Relaxed structures: bilayer Sr2FeO3Br

The layers stand free in vacuum.

One layer alone (2 Br, 2 Fe, 6 O and 4 Sr atoms), relaxed in r2SCAN+rVV10:
14
Lattice="3.9277 0 0 0 3.9277 0 0 0 43.2" pbc="T T F"
Br 0 1.964 22.851
Sr 1.964 0 24.287
O 0 0 25.908
O 1.964 1.964 25.908
Fe 0 1.964 26.228
Sr 1.964 0 27.796
O 0 1.964 28.115
O 1.964 0 30.241
Sr 0 1.964 30.56
Fe 1.964 0 32.128
O 0 0 32.448
O 1.964 1.964 32.448
Sr 0 1.964 34.069
Br 1.964 0 35.506
